Relaxed surfaces of MnMoO4 (C2/m)

Miller indices refer to the conventional cell with roughly a = 10.5 Å, b = 9.5 Å, c = 7.1 Å, beta = 106.5°. A slab's termination, or an adsorbate's site, needn't be the most stable one. Unless it was free, the lattice is the bulk crystal's, which may come from another functional.

A (110) slab (16 Mn, 16 Mo and 64 O atoms), relaxed in r2SCAN+rVV10+U:
96
Lattice="8.9136 0 0 0.1364 11.0842 0 0 0 26.8392" pbc="T T F"
O 4.169 8.356 7.504
O 5.601 2.76 7.608
O 8.485 2.936 7.623
O 1.108 5.542 7.639
O 7.05 5.455 7.668
O 1.223 8.313 7.657
O 8.801 10.92 7.695
O 2.4 2.905 7.812
O 6.973 8.51 7.813
O 2.741 10.911 7.81
O 5.609 11.066 7.753
Mn 7.205 1.297 7.952
Mn 3.893 1.465 8.04
Mn 2.824 6.833 7.985
Mn 8.419 7.008 7.992
Mo 0.964 3.82 8.244
O 4.265 5.297 8.206
Mo 5.468 9.303 8.237
Mo 5.787 4.423 8.347
Mo 1.286 10.027 8.276
O 7.624 1.178 9.978
O 0.784 3.956 9.981
O 6.2 4.111 10.018
O 2.691 6.891 10.042
O 8.282 7.369 10.022
O 5.211 9.269 9.972
O 1.294 9.911 10.023
O 3.889 1.869 10.065
Mo 7.667 1.008 11.715
O 4.74 5.746 11.719
Mo 3.214 6.581 11.682
Mo 8.002 7.269 11.741
Mo 3.467 1.719 11.756
O 1.896 2.434 11.986
Mn 1.756 9.737 12.048
O 3.461 11.009 11.979
Mn 0.564 4.054 12.057
Mn 6.139 4.209 12.082
O 7.87 5.502 12.08
Mn 5.072 9.581 12.052
O 6.21 0.151 12.216
O 6.526 8.092 12.169
O 0.135 0.101 12.263
O 7.757 2.675 12.476
O 2.006 5.558 12.473
O 0.442 8.14 12.549
O 3.387 8.217 12.487
O 4.704 2.743 12.596
O 0.468 4.229 14.244
O 4.867 9.917 14.29
O 3.166 1.414 14.366
O 6.329 4.298 14.363
O 1.922 9.84 14.353
O 7.875 6.822 14.623
O 5.037 6.872 14.576
O 7.696 9.965 14.67
O 6.216 1.471 14.76
Mn 7.947 2.764 14.757
Mn 4.608 2.919 14.782
Mn 3.553 8.319 14.791
Mn 0.237 8.476 14.787
O 3.276 4.539 14.853
O 1.848 7.048 14.86
O 0.432 1.227 15.12
Mo 1.705 5.253 15.083
Mo 6.419 5.965 15.124
Mo 6.22 10.788 15.098
Mo 1.959 0.391 15.157
O 2.481 0.082 16.797
O 7.886 2.861 16.822
O 1.283 5.104 16.774
O 4.014 8.146 16.817
O 5.94 10.688 16.817
O 4.389 3.016 16.859
O 6.462 5.795 16.861
O 9.011 8.787 16.868
Mo 8.299 2.55 18.493
O 0.907 1.676 18.634
Mo 4.208 3.153 18.595
Mo 4.023 8.03 18.564
Mo 8.755 8.754 18.602
Mn 1.279 5.507 18.8
Mn 5.803 11.049 18.847
Mn 2.349 0.139 18.855
Mn 6.881 5.676 18.887
O 2.772 4.067 19.027
O 2.567 7.146 19.03
O 7.25 9.547 19.026
O 8.613 6.99 19.086
O 5.421 7.136 19.144
O 4.065 1.43 19.201
O 7.036 1.518 19.171
O 5.601 4.036 19.216
O 8.484 4.212 19.231
O 4.086 9.744 19.182
O 1.14 9.701 19.335

A (010) slab (24 Mn, 24 Mo and 96 O atoms), relaxed in r2SCAN+rVV10+U:
144
Lattice="10.494 0 0 -4.138 13.6981 0 0 0 30.6389" pbc="T T F"
O 4.689 1.966 7.287
O 3.735 4.883 7.288
O 2.621 8.815 7.288
O 1.667 11.732 7.287
Mn 5.247 0 7.786
Mn 3.178 6.849 7.786
Mo 4.213 3.425 8.211
Mo 2.143 10.273 8.211
O 6.675 0.382 9.159
O 2.84 2.963 9.215
O 5.589 3.887 9.212
O 1.75 6.468 9.159
O 4.606 7.23 9.159
O 0.767 9.811 9.212
O 3.516 10.735 9.215
O -0.318 13.316 9.159
O 1.492 0.305 10.708
Mo 7.528 0.731 10.654
Mn 1.498 2.486 10.702
O 7.869 2.471 10.721
O 0.555 4.377 10.718
Mn 6.927 4.363 10.702
Mo 0.897 6.117 10.654
O 6.933 6.543 10.709
O -0.577 7.155 10.709
Mo 5.459 7.581 10.654
Mn -0.571 9.335 10.702
O 5.801 9.321 10.718
O -1.513 11.227 10.721
Mn 4.859 11.212 10.702
Mo -1.172 12.967 10.654
O 4.864 13.393 10.708
O -0.159 2.089 11.984
O 8.584 4.761 11.984
O -2.228 8.938 11.984
O 6.515 11.61 11.984
O 6.579 0.325 12.056
O 3.023 2.631 12.054
O 5.398 4.217 12.05
O 1.847 6.521 12.056
O 4.509 7.178 12.056
O 0.958 9.481 12.05
O 3.333 11.067 12.054
O -0.223 13.373 12.056
Mn 0 0 12.29
Mn -2.069 6.849 12.289
Mo -1.035 3.424 12.844
Mo -3.103 10.274 12.844
Mo 4.212 3.424 13.054
Mo 2.144 10.274 13.054
Mn 5.247 0 13.61
Mn 3.178 6.849 13.61
O 1.358 0.211 13.875
O 5.083 2.116 13.928
O 8.259 2.683 13.873
O 0.165 4.166 13.873
O 3.342 4.733 13.929
O 7.067 6.638 13.875
O -0.711 7.06 13.875
O 3.014 8.965 13.929
O 6.191 9.532 13.873
O -1.903 11.015 13.873
O 1.273 11.582 13.928
O 4.998 13.487 13.875
O 6.679 0.245 15.319
Mo 2.216 0.66 15.319
O 2.452 2.412 15.319
Mn 6.736 2.483 15.319
Mn 1.688 4.366 15.319
O 5.973 4.437 15.319
Mo 6.209 6.189 15.319
O 1.745 6.604 15.319
O 4.611 7.094 15.319
Mo 0.147 7.509 15.319
O 0.383 9.261 15.319
Mn 4.668 9.332 15.319
Mn -0.38 11.215 15.319
O 3.904 11.286 15.319
Mo 4.14 13.038 15.319
O -0.323 13.453 15.319
O 5.083 2.116 16.711
O 3.342 4.733 16.71
O 3.014 8.965 16.71
O 1.273 11.582 16.711
O 1.358 0.211 16.764
O 8.259 2.683 16.766
O 0.165 4.166 16.766
O 7.067 6.638 16.764
O -0.711 7.06 16.764
O 6.191 9.532 16.766
O -1.903 11.015 16.766
O 4.998 13.487 16.764
Mn 5.247 0 17.029
Mn 3.178 6.849 17.029
Mo 4.212 3.424 17.585
Mo 2.144 10.274 17.585
Mo -1.035 3.424 17.795
Mo -3.103 10.274 17.795
Mn 0 0 18.349
Mn -2.069 6.849 18.35
O 6.579 0.325 18.583
O 3.023 2.631 18.585
O 5.398 4.217 18.589
O 1.847 6.521 18.583
O 4.509 7.178 18.583
O 0.958 9.481 18.589
O 3.333 11.067 18.585
O -0.223 13.373 18.583
O -0.159 2.089 18.655
O 8.584 4.761 18.655
O -2.228 8.938 18.655
O 6.515 11.61 18.655
O 1.492 0.305 19.93
Mn 1.498 2.486 19.937
O 7.869 2.471 19.918
O 0.555 4.377 19.921
Mn 6.927 4.363 19.937
O 6.933 6.543 19.93
O -0.577 7.155 19.93
Mn -0.571 9.335 19.937
O 5.801 9.321 19.921
O -1.513 11.227 19.918
Mn 4.859 11.212 19.937
O 4.864 13.393 19.93
Mo 7.528 0.731 19.985
Mo 0.897 6.117 19.985
Mo 5.459 7.581 19.985
Mo -1.172 12.967 19.985
O 2.84 2.963 21.424
O 5.589 3.887 21.427
O 0.767 9.811 21.427
O 3.516 10.735 21.424
O 6.675 0.382 21.48
O 1.75 6.468 21.48
O 4.606 7.23 21.48
O -0.318 13.316 21.48
Mo 4.213 3.425 22.427
Mo 2.143 10.273 22.427
Mn 5.247 0 22.853
Mn 3.178 6.849 22.853
O 4.689 1.966 23.351
O 3.735 4.883 23.351
O 2.621 8.815 23.351
O 1.667 11.732 23.351

A (001) slab (16 Mn, 16 Mo and 64 O atoms), relaxed in r2SCAN+rVV10+U with the first 46 atoms held:
96
Lattice="9.4749 0 0 0 10.494 0 0 0 28.5602" pbc="T T F"
O 1.445 2.979 11.797
O 8.029 2.979 11.797
O 3.292 8.226 11.797
O 6.183 8.226 11.797
O 0 0.385 12.079
O 4.737 5.632 12.079
Mn 0 4.588 12.168
Mn 4.737 9.835 12.168
O 3.349 0.914 12.363
O 6.126 0.914 12.363
O 1.388 6.161 12.363
O 8.087 6.161 12.363
Mo 2.361 2.144 13.109
Mo 7.114 2.144 13.109
Mo 2.376 7.391 13.109
Mo 7.099 7.391 13.109
O 3.349 3.373 13.855
O 6.126 3.373 13.855
O 1.388 8.62 13.855
O 8.087 8.62 13.855
O 0 3.902 14.139
Mn 4.737 4.946 14.051
O 4.737 9.149 14.139
Mn 0 10.193 14.051
O 1.445 1.308 14.421
O 8.029 1.308 14.421
O 3.292 6.555 14.421
O 6.183 6.555 14.421
Mo 0 4.125 15.886
Mo 4.737 9.372 15.886
O 4.737 4.943 16.281
O 1.449 4.985 16.33
O 8.026 4.985 16.33
O 0 10.19 16.281
O 3.289 10.232 16.33
O 6.186 10.232 16.33
Mn 1.736 1.109 16.534
Mn 7.739 1.109 16.534
Mn 3.002 6.356 16.534
Mn 6.473 6.356 16.534
O 3.289 2.48 16.738
O 6.186 2.48 16.738
O 1.449 7.727 16.738
O 8.026 7.727 16.738
O 0 2.522 16.786
O 4.737 7.769 16.786
O 4.737 0.519 7.313
O 0 5.766 7.313
Mo 4.737 0.949 8.949
Mo 0 6.196 8.949
O 3.255 1.858 9.299
O 6.22 1.858 9.299
O 1.483 7.105 9.299
O 7.992 7.105 9.299
O 0 1.848 9.531
O 4.737 7.095 9.531
Mn 1.751 3.167 9.751
Mn 7.724 3.167 9.751
O 3.278 4.613 9.825
O 6.197 4.613 9.825
Mn 2.987 8.414 9.751
Mn 6.488 8.414 9.751
O 1.46 9.86 9.825
O 8.015 9.86 9.825
O 0 4.579 9.907
O 4.737 9.826 9.907
Mo 0 0.211 10.31
Mo 4.737 5.458 10.31
Mo 4.737 3.337 17.176
Mo 0 8.584 17.176
O 1.446 0.995 18.717
O 8.029 0.995 18.717
O 3.292 6.242 18.717
O 6.183 6.242 18.717
Mn 0 2.569 18.936
O 4.737 3.541 18.909
Mn 4.737 7.816 18.936
O 0 8.788 18.909
O 1.361 4.097 19.271
O 8.114 4.097 19.271
O 3.376 9.344 19.271
O 6.099 9.344 19.271
Mo 2.392 0.113 20.009
Mo 7.083 0.113 20.009
Mo 2.346 5.36 20.009
Mo 7.129 5.36 20.009
O 3.349 1.35 20.813
O 6.126 1.35 20.813
O 1.389 6.598 20.813
O 8.086 6.598 20.813
Mn 4.737 2.94 20.893
Mn 0 8.188 20.894
O 3.363 4.558 21.184
O 6.112 4.558 21.184
O 1.374 9.805 21.184
O 8.101 9.805 21.184

A (110) slab (24 Mn, 24 Mo and 96 O atoms), relaxed in r2SCAN+rVV10+U with the first 56 atoms held:
144
Lattice="8.9136 0 0 0.1364 11.0842 0 0 0 33.732" pbc="T T F"
O 7.741 2.701 12.441
O 3.352 8.243 12.441
O 4.722 2.696 12.657
O 0.334 8.238 12.657
O 0.45 4.277 14.183
O 4.975 9.819 14.183
O 6.345 4.272 14.398
O 1.956 9.814 14.398
Mn 7.965 2.733 14.682
Mn 3.577 8.275 14.682
O 3.362 1.257 14.779
O 6.259 1.441 14.76
Mn 4.632 2.913 14.839
O 7.887 6.799 14.779
O 1.87 6.983 14.76
Mn 0.244 8.455 14.839
O 0.523 1.272 14.871
O 3.183 4.441 14.901
O 5.048 6.814 14.871
O 7.708 9.983 14.901
Mo 1.647 5.233 15.137
Mo 6.172 10.775 15.137
Mo 1.94 0.342 15.272
Mo 6.465 5.884 15.272
O 8.145 2.846 16.753
O 1.16 5.167 16.812
O 3.757 8.388 16.753
O 5.685 10.709 16.812
O 4.659 3.236 16.92
O 0.27 8.778 16.92
O 2.063 0.015 16.979
O 6.588 5.557 16.979
Mo 8.267 2.519 18.46
Mo 3.879 8.061 18.46
Mo 4.173 3.17 18.595
Mo 8.698 8.712 18.595
O 2.636 3.962 18.831
O 7.161 9.505 18.831
O 0.772 1.589 18.861
Mn 1.187 5.49 18.893
O 5.297 7.131 18.861
Mn 5.712 11.033 18.893
Mn 2.243 0.128 19.05
O 3.949 1.42 18.972
O 6.846 1.604 18.953
Mn 6.768 5.67 19.05
O 8.474 6.962 18.972
O 2.457 7.146 18.953
O 8.388 4.131 19.334
O 3.999 9.673 19.334
O 5.369 4.126 19.549
O 0.981 9.668 19.549
O 5.486 0.165 21.075
O 1.097 5.707 21.075
O 2.467 0.16 21.291
O 6.992 5.702 21.291
O 8.686 2.859 7.39
O 4.3 8.397 7.386
O 1.232 5.536 7.628
O 5.755 11.079 7.632
O 5.754 2.761 7.659
O 1.364 8.302 7.661
O 4.413 5.344 7.779
O 7.266 5.374 7.825
O 2.881 10.91 7.828
O 8.941 10.889 7.769
Mn 7.353 1.298 7.853
O 2.545 2.942 7.906
Mn 2.964 6.841 7.853
O 7.071 8.489 7.91
Mn 4.03 1.465 8.031
Mn 8.555 7.007 8.032
Mo 1.034 3.798 8.184
Mo 5.557 9.34 8.184
Mo 5.833 4.461 8.313
Mo 1.442 10.004 8.313
O 7.624 1.294 9.9
O 0.653 3.87 9.894
O 3.222 6.837 9.901
O 5.172 9.408 9.893
O 3.999 1.808 10.058
O 5.878 4.305 10.056
O 8.525 7.347 10.059
O 1.479 9.853 10.056
Mo 7.653 1.052 11.63
Mo 3.263 6.594 11.631
Mo 3.513 1.73 11.733
Mo 8.038 7.273 11.733
O 1.966 2.503 11.969
Mn 0.55 4.059 11.988
O 6.492 8.048 11.967
Mn 5.074 9.602 11.987
O 0.117 0.128 12.145
O 6.2 0.179 12.095
Mn 6.13 4.223 12.13
O 7.837 5.519 12.094
O 1.816 5.716 12.103
O 4.648 5.674 12.136
Mn 1.741 9.765 12.129
O 3.447 11.06 12.091
O 1.177 2.733 21.587
O 4.008 2.682 21.637
O 6.897 2.885 21.641
Mn 8.604 4.18 21.603
O 8.528 8.229 21.629
O 5.696 8.272 21.596
O 2.507 8.426 21.638
Mn 4.214 9.722 21.602
Mn 5.27 4.343 21.745
Mn 0.881 9.886 21.744
O 8.242 0.357 21.763
O 3.852 5.897 21.765
Mo 6.695 1.13 21.999
Mo 2.306 6.672 21.999
Mo 2.555 1.809 22.102
Mo 7.081 7.351 22.101
O 6.209 1.053 23.674
O 8.865 4.092 23.676
O 1.819 6.599 23.673
O 4.466 9.64 23.676
O 2.584 1.567 23.832
O 5.172 4.538 23.839
O 7.122 7.108 23.831
O 0.777 10.075 23.838
Mo 8.902 3.941 25.419
Mo 4.511 9.484 25.419
Mo 4.787 4.605 25.548
Mo 0.396 10.147 25.548
Mn 6.178 1.396 25.701
Mn 1.789 6.938 25.7
O 3.274 5.456 25.821
O 7.8 11.003 25.826
Mn 2.855 1.563 25.879
O 7.464 3.036 25.904
Mn 7.38 7.105 25.879
O 3.078 8.571 25.907
O 1.403 3.056 25.963
O 5.931 8.602 25.952
O 4.453 0.1 26.073
O 4.589 2.866 26.1
O 8.98 5.643 26.071
O 0.199 8.41 26.104
O 1.522 0.002 26.342
O 6.044 5.549 26.346
